Relaxed structures from a DFT study of interstitial Al at the Si core of the basal 90° Shockley partial in SiC (P63mc)

They can include metastable forms and reference structures, such as a clean host or a free molecule. Learned potentials proposed many of the starting structures, and made any amorphous part.

The defect in the perfect supercell (AlC448Si448, charge +2, net moment 1 μB), relaxed in r2SCAN:
897
Lattice="18.6574 -20.1532 -1.5388 18.6574 20.1532 1.5388 0 0 12.3107" pbc="T T T"
Si 17.742 -17.638 0.037
C 17.768 -15.749 -0.001
Si 15.981 -15.108 0.003
Si 21.342 -15.078 0.025
C 15.991 -13.226 0
C 21.327 -13.208 0.005
Si 14.209 -12.591 0.001
Si 19.547 -12.581 0.005
Si 24.883 -12.59 0.001
C 14.215 -10.7 0
C 19.546 -10.695 0.001
C 24.877 -10.699 0
Si 10.66 -10.077 0.001
Si 15.99 -10.071 0.001
Si 21.324 -10.068 0.001
Si 26.656 -10.075 0
C 10.662 -8.189 0
C 15.992 -8.187 0
C 21.323 -8.185 0
C 26.653 -8.188 0
Si 7.111 -7.563 0
Si 12.439 -7.556 0.001
Si 17.768 -7.553 0
Si 23.1 -7.553 0
Si 28.43 -7.558 0
C 7.112 -5.667 0
C 12.44 -5.663 0
C 17.769 -5.661 0
C 23.099 -5.661 0
C 28.429 -5.664 0
Si 5.339 -5.053 0.002
Si 10.665 -5.041 0
Si 15.993 -5.037 0
Si 21.323 -5.036 0
Si 26.651 -5.039 0
Si 31.978 -5.045 0.001
C 5.34 -3.16 0.002
C 10.665 -3.152 0
C 26.651 -3.15 0
C 31.979 -3.153 0.001
C 15.993 -3.15 0
C 21.322 -3.149 0
Si 3.571 -2.554 0.016
Si 8.892 -2.523 0.001
Si 14.218 -2.519 0
Si 19.546 -2.518 0
Si 24.873 -2.519 0
Si 30.198 -2.522 0.001
C 3.586 -0.652 0.035
C 35.49 -0.652 0.007
C 8.89 -0.626 0.001
C 14.217 -0.625 0
C 19.546 -0.624 0
C 24.874 -0.625 0
C 30.2 -0.626 0
Si 5.368 -0.005 0.011
Si 10.67 -0.002 0
Si 15.995 -0.001 0
Si 21.322 0 0
Si 26.647 -0.001 0
Si 31.967 -0.003 0.003
C 18.664 -18.268 1.543
C 15.101 -15.739 1.54
C 20.437 -15.733 1.541
Si 18.657 -15.107 1.543
C 13.325 -13.226 1.539
C 18.657 -13.225 1.538
C 23.991 -13.223 1.54
Si 16.877 -12.589 1.54
Si 22.219 -12.579 1.544
C 11.549 -10.701 1.539
C 16.88 -10.699 1.539
C 22.213 -10.693 1.54
Si 13.325 -10.075 1.539
Si 18.656 -10.069 1.54
Si 23.992 -10.07 1.539
C 7.997 -8.19 1.539
C 13.327 -8.188 1.539
C 18.657 -8.186 1.539
C 23.989 -8.186 1.539
C 29.318 -8.189 1.539
Si 9.775 -7.559 1.539
Si 15.103 -7.555 1.539
Si 20.434 -7.552 1.539
Si 25.766 -7.555 1.539
C 9.776 -5.664 1.539
C 15.105 -5.662 1.539
C 20.434 -5.661 1.539
C 25.764 -5.662 1.539
C 31.093 -5.665 1.539
Si 8.002 -5.044 1.54
Si 13.329 -5.038 1.539
Si 18.658 -5.036 1.539
Si 23.987 -5.037 1.539
Si 29.314 -5.041 1.539
C 8.002 -3.154 1.539
C 13.329 -3.151 1.539
C 29.315 -3.152 1.539
C 18.658 -3.149 1.539
C 23.987 -3.15 1.539
Si 6.232 -2.527 1.543
Si 11.555 -2.52 1.539
Si 16.882 -2.518 1.539
Si 22.21 -2.518 1.539
Si 27.536 -2.52 1.539
Si 32.86 -2.526 1.542
C 6.234 -0.628 1.546
C 11.554 -0.625 1.539
C 16.881 -0.624 1.539
C 22.21 -0.624 1.539
C 27.537 -0.625 1.539
C 32.857 -0.628 1.543
Si 8.013 -0.002 1.542
Si 13.332 -0.001 1.539
Si 18.658 0 1.539
Si 23.985 -0.001 1.539
Si 29.309 -0.002 1.54
C 8.003 1.887 1.54
C 13.33 1.887 1.539
C 18.658 1.888 1.539
C 23.986 1.888 1.539
C 29.311 1.887 1.54
C 34.637 1.886 1.536
Si 9.784 2.519 1.539
Si 15.107 2.519 1.539
Si 20.434 2.518 1.539
Si 25.76 2.519 1.539
Si 31.081 2.521 1.543
C 4.447 4.42 1.542
C 9.776 4.413 1.539
C 15.105 4.413 1.539
C 20.434 4.413 1.539
C 25.763 4.413 1.539
C 31.091 4.414 1.54
Si 8.005 5.041 1.54
Si 13.33 5.037 1.539
Si 18.658 5.035 1.539
Si 23.985 5.036 1.539
Si 29.31 5.039 1.54
C 7.998 6.927 1.539
C 13.328 6.925 1.539
C 18.657 6.925 1.539
C 23.987 6.925 1.539
C 29.316 6.926 1.539
Si 11.553 7.557 1.539
Si 16.881 7.554 1.539
Si 22.21 7.554 1.539
Si 27.538 7.557 1.539
C 11.55 9.451 1.539
C 16.88 9.45 1.539
C 22.211 9.45 1.539
C 27.541 9.451 1.539
Si 13.327 10.072 1.539
Si 18.657 10.069 1.539
Si 23.988 10.071 1.539
C 13.325 11.962 1.539
C 18.657 11.962 1.539
C 23.989 11.962 1.539
Si 15.101 12.587 1.54
Si 20.434 12.586 1.539
C 15.1 14.484 1.54
C 20.434 14.488 1.539
Si 18.656 15.098 1.54
C 18.655 17.008 1.541
Si 16.856 17.599 1.541
Si 20.438 -17.623 1.563
C 0.907 -0.652 1.578
Si 2.679 -0.009 1.554
Si 34.619 -0.005 1.558
C 2.686 1.889 1.567
Si 4.474 2.529 1.555
Si 18.565 20.049 1.693
Si 17.762 -17.627 3.078
C 17.767 -15.738 3.078
Si 15.985 -15.109 3.078
Si 21.332 -15.103 3.078
C 15.991 -13.225 3.078
C 21.325 -13.221 3.078
Si 14.211 -12.592 3.078
Si 19.547 -12.588 3.078
Si 24.884 -12.589 3.078
C 14.215 -10.7 3.078
C 19.546 -10.698 3.078
C 24.878 -10.698 3.078
Si 10.66 -10.077 3.078
Si 15.99 -10.072 3.078
Si 21.324 -10.067 3.078
Si 26.656 -10.075 3.078
C 10.662 -8.189 3.078
C 15.992 -8.187 3.078
C 21.322 -8.184 3.078
C 26.653 -8.188 3.078
Si 7.11 -7.562 3.078
Si 12.439 -7.557 3.078
Si 17.768 -7.553 3.078
Si 23.1 -7.553 3.078
Si 28.43 -7.558 3.078
C 7.11 -5.665 3.078
C 12.44 -5.663 3.078
C 17.769 -5.661 3.078
C 23.099 -5.661 3.078
C 28.429 -5.664 3.078
Si 5.336 -5.047 3.079
Si 10.665 -5.041 3.078
Si 15.993 -5.037 3.078
Si 21.322 -5.036 3.078
Si 26.651 -5.039 3.078
Si 31.978 -5.045 3.079
C 5.335 -3.154 3.079
C 10.666 -3.152 3.078
C 26.651 -3.15 3.078
C 31.979 -3.154 3.079
C 15.993 -3.15 3.078
C 21.322 -3.149 3.078
Si 3.563 -2.53 3.083
Si 8.893 -2.522 3.079
Si 14.218 -2.519 3.078
Si 19.546 -2.518 3.078
Si 24.873 -2.519 3.078
Si 30.199 -2.522 3.079
C 3.561 -0.627 3.08
C 8.893 -0.627 3.079
C 14.218 -0.625 3.078
C 19.546 -0.624 3.078
C 24.873 -0.625 3.078
C 30.199 -0.626 3.079
C 35.534 -0.629 3.079
Si 5.346 -0.003 3.082
Si 10.671 -0.001 3.079
Si 15.995 -0.001 3.078
Si 21.321 0 3.078
Si 26.647 -0.001 3.078
Si 31.968 -0.002 3.082
C 5.344 1.886 3.083
C 10.667 1.887 3.078
C 15.994 1.888 3.078
C 21.322 1.888 3.078
C 26.649 1.888 3.078
C 31.977 1.887 3.079
Si 7.124 2.521 3.08
Si 12.445 2.519 3.078
Si 17.77 2.518 3.078
Si 23.097 2.519 3.078
Si 28.421 2.519 3.079
Si 33.745 2.523 3.083
C 7.113 4.414 3.079
C 12.441 4.413 3.078
C 17.77 4.413 3.078
C 23.098 4.413 3.078
C 28.427 4.414 3.078
Si 5.344 5.046 3.082
Si 10.668 5.038 3.078
Si 15.994 5.036 3.078
Si 21.322 5.036 3.078
Si 26.648 5.037 3.078
Si 31.975 5.041 3.079
C 10.663 6.926 3.078
C 15.992 6.925 3.078
C 21.322 6.925 3.078
C 26.652 6.926 3.078
Si 8.889 7.56 3.078
Si 14.217 7.555 3.078
Si 19.546 7.553 3.078
Si 24.874 7.555 3.078
Si 30.202 7.559 3.078
C 8.885 9.453 3.078
C 14.215 9.45 3.078
C 19.546 9.45 3.078
C 24.876 9.451 3.078
Si 10.663 10.075 3.078
Si 15.992 10.07 3.078
Si 21.323 10.07 3.078
Si 26.653 10.073 3.078
C 15.991 11.962 3.078
C 21.323 11.962 3.078
Si 12.436 12.592 3.078
Si 17.767 12.586 3.078
Si 23.102 12.587 3.079
C 17.767 14.488 3.078
C 23.103 14.484 3.078
Si 15.985 15.1 3.081
Si 21.327 15.093 3.082
C 15.985 16.993 3.083
C 21.328 16.987 3.084
Si 19.555 17.598 3.095
C 18.664 -18.268 4.613
Si 20.438 -17.623 4.593
C 15.101 -15.739 4.616
C 20.437 -15.733 4.615
Si 18.657 -15.107 4.613
C 13.325 -13.226 4.617
C 18.657 -13.225 4.617
C 23.991 -13.223 4.615
Si 16.877 -12.589 4.615
Si 22.219 -12.579 4.612
C 11.549 -10.701 4.617
C 16.88 -10.699 4.617
C 22.213 -10.693 4.615
Si 13.325 -10.075 4.616
Si 18.656 -10.069 4.616
Si 23.992 -10.07 4.616
C 7.997 -8.19 4.617
C 13.327 -8.188 4.617
C 18.657 -8.186 4.616
C 23.989 -8.186 4.617
C 29.318 -8.19 4.617
Si 9.774 -7.559 4.617
Si 15.103 -7.555 4.616
Si 20.434 -7.552 4.616
Si 25.765 -7.555 4.617
C 9.775 -5.664 4.617
C 15.105 -5.662 4.617
C 20.434 -5.661 4.617
C 25.764 -5.662 4.617
C 31.093 -5.665 4.617
Si 8.001 -5.043 4.617
Si 13.329 -5.038 4.617
Si 18.658 -5.036 4.617
Si 23.987 -5.037 4.616
Si 29.314 -5.041 4.617
C 8.001 -3.153 4.617
C 13.329 -3.151 4.617
C 29.315 -3.152 4.617
C 18.658 -3.149 4.617
C 23.987 -3.15 4.617
Si 6.229 -2.525 4.617
Si 11.556 -2.52 4.617
Si 16.882 -2.518 4.617
Si 22.21 -2.518 4.616
Si 27.536 -2.52 4.617
Si 32.864 -2.525 4.617
C 0.893 -0.63 4.617
C 6.227 -0.628 4.617
C 11.555 -0.625 4.617
C 16.881 -0.624 4.617
C 22.21 -0.624 4.616
C 27.536 -0.625 4.617
C 32.866 -0.627 4.617
Si 2.673 -0.004 4.617
Si 8.009 -0.002 4.617
Si 13.333 -0.001 4.617
Si 18.658 0 4.617
Si 23.984 -0.001 4.617
Si 29.307 -0.001 4.617
Si 34.636 -0.004 4.617
C 2.674 1.885 4.617
C 8.006 1.887 4.617
C 13.33 1.887 4.617
C 18.658 1.888 4.617
C 23.985 1.888 4.617
C 29.313 1.888 4.617
C 34.647 1.887 4.617
Si 4.456 2.521 4.617
Si 9.785 2.519 4.617
Si 15.108 2.519 4.617
Si 20.434 2.518 4.617
Si 25.759 2.519 4.617
Si 31.084 2.52 4.617
C 4.446 4.415 4.617
C 9.777 4.413 4.617
C 15.105 4.413 4.617
C 20.434 4.413 4.617
C 25.763 4.413 4.617
C 31.092 4.414 4.617
Si 8.006 5.041 4.617
Si 13.33 5.037 4.617
Si 18.658 5.035 4.617
Si 23.985 5.036 4.617
Si 29.312 5.039 4.617
C 7.999 6.927 4.617
C 13.328 6.925 4.617
C 18.657 6.925 4.617
C 23.987 6.925 4.617
C 29.317 6.926 4.617
Si 11.553 7.557 4.617
Si 16.881 7.554 4.617
Si 22.21 7.554 4.617
Si 27.539 7.557 4.617
C 16.88 9.45 4.617
C 11.55 9.451 4.617
C 22.211 9.45 4.617
C 27.542 9.451 4.617
Si 13.327 10.072 4.617
Si 18.657 10.069 4.617
Si 23.988 10.071 4.617
C 13.325 11.962 4.617
C 18.657 11.961 4.617
C 23.989 11.962 4.617
Si 15.101 12.588 4.617
Si 20.434 12.585 4.618
C 15.1 14.485 4.618
C 20.433 14.484 4.618
Si 18.655 15.098 4.62
C 18.654 16.992 4.621
Si 16.874 17.622 4.619
Si 18.649 20.148 4.637
Si 17.742 -17.638 6.118
Si 21.342 -15.078 6.131
C 17.768 -15.749 6.157
Si 15.981 -15.108 6.153
C 15.991 -13.226 6.155
C 21.327 -13.208 6.15
Si 14.209 -12.591 6.155
Si 19.547 -12.581 6.151
Si 24.883 -12.59 6.154
C 14.215 -10.7 6.156
C 19.546 -10.695 6.155
C 24.877 -10.699 6.156
Si 10.66 -10.077 6.155
Si 15.99 -10.071 6.154
Si 21.324 -10.068 6.154
Si 26.656 -10.075 6.155
C 10.662 -8.189 6.155
C 15.992 -8.187 6.155
C 21.323 -8.185 6.155
C 26.653 -8.188 6.155
Si 7.11 -7.562 6.155
Si 12.439 -7.556 6.155
Si 17.768 -7.553 6.155
Si 23.1 -7.553 6.155
Si 28.429 -7.558 6.155
C 7.11 -5.665 6.155
C 12.44 -5.663 6.155
C 17.77 -5.661 6.155
C 23.099 -5.661 6.155
C 28.428 -5.664 6.155
Si 5.336 -5.047 6.154
Si 10.665 -5.041 6.155
Si 15.993 -5.037 6.155
Si 21.323 -5.036 6.155
Si 26.651 -5.039 6.155
Si 31.978 -5.045 6.155
C 5.335 -3.154 6.155
C 10.665 -3.152 6.155
C 26.651 -3.151 6.155
C 31.979 -3.154 6.154
C 15.993 -3.15 6.155
C 21.322 -3.149 6.155
Si 3.563 -2.53 6.151
Si 8.893 -2.522 6.155
Si 14.218 -2.519 6.156
Si 19.546 -2.518 6.155
Si 24.873 -2.519 6.155
Si 30.199 -2.522 6.155
C 3.561 -0.627 6.153
C 8.893 -0.627 6.154
C 14.218 -0.625 6.156
C 19.546 -0.624 6.155
C 24.873 -0.625 6.155
C 30.199 -0.626 6.154
C 35.534 -0.629 6.154
Si 5.346 -0.003 6.151
Si 10.671 -0.001 6.155
Si 15.995 -0.001 6.155
Si 21.321 0 6.155
Si 26.647 -0.001 6.155
Si 31.968 -0.002 6.151
C 5.344 1.886 6.15
C 10.667 1.887 6.155
C 15.994 1.888 6.155
C 21.322 1.888 6.155
C 26.649 1.888 6.155
C 31.977 1.887 6.154
Si 7.124 2.521 6.153
Si 12.445 2.519 6.155
Si 17.77 2.518 6.155
Si 23.097 2.519 6.155
Si 28.421 2.519 6.155
Si 33.745 2.523 6.151
C 7.113 4.414 6.155
C 12.441 4.413 6.156
C 17.77 4.413 6.155
C 23.098 4.413 6.155
C 28.427 4.414 6.155
Si 5.343 5.046 6.151
Si 10.668 5.038 6.155
Si 15.994 5.036 6.155
Si 21.322 5.036 6.155
Si 26.648 5.037 6.155
Si 31.975 5.041 6.155
C 10.663 6.926 6.156
C 15.992 6.925 6.155
C 21.322 6.925 6.155
C 26.652 6.926 6.155
Si 8.889 7.56 6.155
Si 14.216 7.555 6.155
Si 19.546 7.553 6.155
Si 24.874 7.555 6.155
Si 30.202 7.559 6.155
C 14.215 9.45 6.155
C 19.546 9.45 6.155
C 8.885 9.452 6.156
C 24.877 9.45 6.155
Si 10.663 10.075 6.156
Si 15.991 10.07 6.155
Si 21.323 10.069 6.155
Si 26.653 10.073 6.155
C 15.991 11.96 6.155
C 21.324 11.96 6.155
Si 12.436 12.592 6.155
Si 17.766 12.585 6.155
Si 23.101 12.588 6.155
C 17.765 14.483 6.155
C 23.101 14.487 6.155
Si 15.987 15.103 6.155
Si 21.325 15.103 6.155
C 15.988 16.997 6.155
C 21.324 16.999 6.155
Si 19.548 17.622 6.155
Si 20.501 -17.518 7.582
C 18.646 -18.283 7.676
C 15.096 -15.734 7.694
C 20.441 -15.692 7.682
Si 18.648 -15.087 7.681
C 13.323 -13.224 7.694
C 18.656 -13.217 7.692
C 23.989 -13.225 7.695
Si 16.873 -12.582 7.692
Si 22.219 -12.581 7.692
C 11.549 -10.7 7.694
C 16.88 -10.695 7.694
C 22.212 -10.695 7.694
Si 13.323 -10.072 7.693
Si 18.656 -10.068 7.694
Si 23.991 -10.071 7.694
C 7.997 -8.19 7.694
C 13.327 -8.187 7.694
C 18.657 -8.185 7.694
C 23.988 -8.186 7.694
C 29.318 -8.19 7.694
Si 9.775 -7.559 7.694
Si 15.103 -7.554 7.694
Si 20.434 -7.552 7.694
Si 25.765 -7.555 7.694
C 9.776 -5.664 7.694
C 15.105 -5.662 7.694
C 20.434 -5.661 7.694
C 25.764 -5.662 7.694
C 31.093 -5.665 7.694
Si 8.002 -5.044 7.694
Si 13.329 -5.038 7.694
Si 18.658 -5.036 7.694
Si 23.987 -5.037 7.694
Si 29.314 -5.041 7.694
C 8.002 -3.154 7.694
C 13.329 -3.151 7.694
C 29.315 -3.152 7.694
C 18.658 -3.149 7.694
C 23.987 -3.15 7.694
Si 6.232 -2.527 7.69
Si 11.555 -2.52 7.694
Si 16.882 -2.518 7.694
Si 22.21 -2.518 7.694
Si 27.536 -2.52 7.694
Si 32.86 -2.526 7.691
C 0.907 -0.652 7.656
C 6.234 -0.628 7.687
C 11.554 -0.625 7.694
C 16.881 -0.624 7.694
C 22.21 -0.624 7.694
C 27.537 -0.625 7.694
C 32.857 -0.628 7.69
Si 2.679 -0.009 7.679
Si 8.013 -0.002 7.691
Si 13.332 -0.001 7.694
Si 18.658 0 7.694
Si 23.985 -0.001 7.694
Si 29.309 -0.002 7.693
Si 34.619 -0.005 7.675
C 2.686 1.889 7.667
C 8.003 1.887 7.693
C 13.33 1.887 7.694
C 18.658 1.888 7.694
C 23.986 1.888 7.694
C 29.311 1.887 7.693
C 34.637 1.886 7.697
Si 4.474 2.529 7.678
Si 9.784 2.519 7.694
Si 15.107 2.518 7.694
Si 20.434 2.518 7.694
Si 25.76 2.519 7.694
Si 31.081 2.521 7.691
C 4.447 4.42 7.691
C 9.776 4.413 7.694
C 15.105 4.413 7.694
C 20.434 4.413 7.694
C 25.763 4.413 7.694
C 31.091 4.414 7.693
Si 8.005 5.041 7.693
Si 13.33 5.037 7.694
Si 18.658 5.035 7.694
Si 23.985 5.036 7.694
Si 29.31 5.039 7.694
C 7.998 6.927 7.694
C 13.328 6.925 7.694
C 18.657 6.925 7.694
C 23.987 6.925 7.694
C 29.316 6.926 7.694
Si 11.553 7.557 7.694
Si 16.881 7.554 7.694
Si 22.21 7.554 7.694
Si 27.538 7.557 7.694
C 16.88 9.45 7.694
C 11.55 9.451 7.694
C 22.211 9.45 7.694
C 27.541 9.451 7.694
Si 13.327 10.072 7.694
Si 18.657 10.069 7.694
Si 23.988 10.071 7.694
C 13.325 11.962 7.694
C 18.657 11.961 7.694
C 23.989 11.962 7.694
Si 15.101 12.588 7.694
Si 20.434 12.585 7.693
C 15.1 14.485 7.693
C 20.433 14.484 7.693
Si 18.655 15.098 7.691
C 18.654 16.992 7.69
Si 16.874 17.622 7.691
Si 18.649 20.148 7.673
Al 19.546 -18.889 9.233
Si 17.634 -17.519 9.233
C 17.753 -15.693 9.233
Si 15.956 -15.079 9.233
Si 21.342 -15.086 9.233
C 15.984 -13.209 9.233
C 21.326 -13.216 9.233
Si 14.202 -12.583 9.233
Si 19.546 -12.582 9.233
Si 24.883 -12.59 9.233
C 14.212 -10.695 9.233
C 19.546 -10.697 9.233
C 24.877 -10.699 9.233
Si 10.66 -10.077 9.233
Si 15.989 -10.069 9.233
Si 21.324 -10.068 9.233
Si 26.656 -10.075 9.233
C 10.662 -8.189 9.233
C 15.992 -8.186 9.233
C 21.323 -8.185 9.233
C 26.653 -8.188 9.233
Si 7.111 -7.563 9.233
Si 12.439 -7.556 9.233
Si 17.769 -7.552 9.233
Si 23.1 -7.553 9.233
Si 28.43 -7.558 9.233
C 7.112 -5.667 9.233
C 12.44 -5.663 9.233
C 17.769 -5.661 9.233
C 23.099 -5.661 9.233
C 28.429 -5.664 9.233
Si 5.339 -5.053 9.232
Si 10.665 -5.041 9.233
Si 15.993 -5.037 9.233
Si 21.323 -5.036 9.233
Si 26.651 -5.039 9.233
Si 31.978 -5.045 9.233
C 5.34 -3.16 9.231
C 10.665 -3.152 9.233
C 26.651 -3.151 9.233
C 31.979 -3.153 9.232
C 15.993 -3.15 9.233
C 21.322 -3.149 9.233
Si 3.571 -2.554 9.217
Si 8.892 -2.523 9.233
Si 14.218 -2.519 9.233
Si 19.546 -2.518 9.233
Si 24.873 -2.519 9.233
Si 30.198 -2.522 9.233
C 3.586 -0.652 9.198
C 35.49 -0.651 9.226
C 8.89 -0.626 9.232
C 14.217 -0.625 9.233
C 19.546 -0.624 9.233
C 24.874 -0.625 9.233
C 30.2 -0.626 9.233
Si 5.368 -0.005 9.223
Si 10.67 -0.002 9.233
Si 15.995 -0.001 9.233
Si 21.322 0 9.233
Si 26.647 -0.001 9.233
Si 31.967 -0.003 9.23
C 5.337 1.885 9.225
C 10.666 1.887 9.233
C 15.994 1.888 9.233
C 21.322 1.888 9.233
C 26.649 1.888 9.233
C 31.969 1.886 9.231
Si 7.126 2.522 9.23
Si 12.445 2.519 9.233
Si 17.77 2.518 9.233
Si 23.097 2.519 9.233
Si 28.421 2.519 9.232
Si 33.725 2.529 9.22
C 7.111 4.414 9.233
C 12.44 4.413 9.233
C 17.77 4.413 9.233
C 23.099 4.413 9.233
C 28.427 4.414 9.233
Si 5.342 5.045 9.229
Si 10.667 5.038 9.233
Si 15.994 5.036 9.233
Si 21.322 5.036 9.233
Si 26.648 5.037 9.233
Si 31.969 5.045 9.232
C 10.663 6.926 9.233
C 15.992 6.925 9.233
C 21.322 6.925 9.233
C 26.652 6.926 9.233
Si 8.889 7.559 9.233
Si 14.217 7.555 9.233
Si 19.546 7.553 9.233
Si 24.874 7.555 9.233
Si 30.2 7.561 9.233
C 8.885 9.452 9.233
C 14.215 9.45 9.233
C 19.546 9.45 9.233
C 24.876 9.451 9.233
Si 10.662 10.075 9.233
Si 15.992 10.07 9.233
Si 21.323 10.07 9.233
Si 26.653 10.073 9.233
C 15.991 11.962 9.233
C 21.323 11.962 9.233
Si 12.436 12.592 9.233
Si 17.767 12.586 9.233
Si 23.102 12.587 9.232
C 17.767 14.488 9.233
C 23.103 14.484 9.232
Si 15.985 15.1 9.23
Si 21.327 15.093 9.229
C 15.985 16.993 9.229
C 21.328 16.987 9.227
Si 19.555 17.598 9.216
Si 18.565 20.048 10.619
C 18.646 -18.283 10.79
C 15.096 -15.734 10.773
C 20.441 -15.692 10.784
Si 18.648 -15.087 10.786
C 13.323 -13.224 10.772
C 18.656 -13.217 10.774
C 23.989 -13.225 10.771
Si 16.873 -12.582 10.775
Si 22.219 -12.581 10.774
C 11.549 -10.7 10.772
C 16.88 -10.695 10.772
C 22.212 -10.695 10.772
Si 13.323 -10.072 10.773
Si 18.656 -10.068 10.773
Si 23.991 -10.071 10.772
C 7.998 -8.191 10.772
C 13.327 -8.187 10.773
C 18.657 -8.185 10.772
C 23.988 -8.186 10.772
C 29.318 -8.189 10.772
Si 9.775 -7.56 10.772
Si 15.103 -7.554 10.772
Si 20.434 -7.552 10.772
Si 25.765 -7.555 10.772
C 9.776 -5.664 10.772
C 15.105 -5.662 10.772
C 20.434 -5.661 10.772
C 25.764 -5.662 10.772
C 31.093 -5.665 10.772
Si 8.002 -5.045 10.772
Si 13.329 -5.038 10.772
Si 18.658 -5.036 10.772
Si 23.987 -5.037 10.772
Si 29.314 -5.041 10.772
C 8.001 -3.154 10.772
C 13.329 -3.151 10.772
C 29.315 -3.152 10.772
C 18.658 -3.149 10.772
C 23.987 -3.15 10.772
Si 6.231 -2.529 10.772
Si 11.555 -2.52 10.772
Si 16.882 -2.518 10.772
Si 22.21 -2.518 10.772
Si 27.536 -2.52 10.772
Si 32.858 -2.527 10.772
C 0.889 -0.623 10.772
C 6.227 -0.629 10.772
C 11.553 -0.625 10.772
C 16.881 -0.624 10.772
C 22.21 -0.624 10.772
C 27.537 -0.625 10.772
C 32.862 -0.626 10.772
Si 2.847 -0.106 10.772
Si 8.012 -0.003 10.772
Si 13.332 -0.001 10.772
Si 18.658 0 10.772
Si 23.985 -0.001 10.772
Si 29.309 -0.001 10.772
Si 34.623 -0.008 10.772
C 2.689 1.869 10.772
C 8 1.887 10.772
C 13.329 1.887 10.772
C 18.658 1.888 10.772
C 23.986 1.888 10.772
C 29.311 1.887 10.772
C 34.61 1.89 10.772
Si 4.495 2.516 10.772
Si 9.783 2.519 10.772
Si 15.107 2.518 10.772
Si 20.434 2.518 10.772
Si 25.76 2.519 10.772
Si 31.079 2.52 10.772
C 4.443 4.405 10.772
C 9.776 4.413 10.772
C 15.105 4.413 10.772
C 20.434 4.413 10.772
C 25.763 4.413 10.772
C 31.091 4.414 10.772
Si 8.005 5.041 10.772
Si 13.33 5.037 10.772
Si 18.658 5.035 10.772
Si 23.985 5.036 10.772
Si 29.31 5.039 10.772
C 7.998 6.927 10.772
C 13.328 6.925 10.772
C 18.657 6.925 10.772
C 23.987 6.925 10.772
C 29.316 6.927 10.772
Si 11.553 7.557 10.772
Si 16.881 7.554 10.772
Si 22.21 7.554 10.772
Si 27.538 7.557 10.772
C 11.55 9.451 10.772
C 16.881 9.45 10.772
C 22.211 9.45 10.772
C 27.541 9.451 10.772
Si 13.327 10.072 10.772
Si 18.657 10.069 10.772
Si 23.988 10.071 10.772
C 13.325 11.962 10.772
C 18.657 11.962 10.772
C 23.989 11.962 10.772
Si 15.1 12.587 10.771
Si 20.434 12.586 10.772
C 15.1 14.484 10.77
C 20.434 14.488 10.772
Si 18.656 15.098 10.771
C 18.655 17.008 10.77
Si 16.856 17.599 10.77
Si 20.501 -17.518 10.884
C 5.337 1.885 12.319
C 10.666 1.887 12.311
C 15.994 1.888 12.311
C 21.322 1.888 12.311
C 26.649 1.888 12.311
C 31.969 1.886 12.313
Si 7.126 2.522 12.314
Si 12.445 2.519 12.311
Si 17.77 2.518 12.311
Si 23.097 2.519 12.311
Si 28.421 2.519 12.311
Si 33.725 2.529 12.324
C 7.111 4.414 12.311
C 12.44 4.413 12.311
C 17.77 4.413 12.311
C 23.099 4.413 12.311
C 28.427 4.414 12.311
Si 5.342 5.045 12.314
Si 10.667 5.038 12.311
Si 15.994 5.036 12.311
Si 21.322 5.036 12.311
Si 26.648 5.037 12.311
Si 31.969 5.045 12.312
C 10.663 6.926 12.311
C 15.993 6.925 12.311
C 21.322 6.925 12.311
C 26.652 6.926 12.311
Si 8.889 7.559 12.311
Si 14.217 7.555 12.311
Si 19.546 7.554 12.311
Si 24.874 7.555 12.311
Si 30.2 7.561 12.312
C 8.885 9.452 12.311
C 14.215 9.451 12.311
C 19.546 9.45 12.311
C 24.877 9.45 12.311
Si 10.663 10.075 12.311
Si 15.992 10.07 12.311
Si 21.323 10.07 12.311
Si 26.653 10.073 12.311
C 15.991 11.962 12.311
C 21.323 11.963 12.311
Si 12.436 12.592 12.311
Si 17.768 12.586 12.311
Si 23.101 12.588 12.311
C 17.767 14.488 12.311
C 23.101 14.489 12.311
Si 15.983 15.094 12.311
Si 21.326 15.098 12.311
C 15.982 16.988 12.311
C 21.327 17.008 12.311
Si 19.546 17.593 12.311
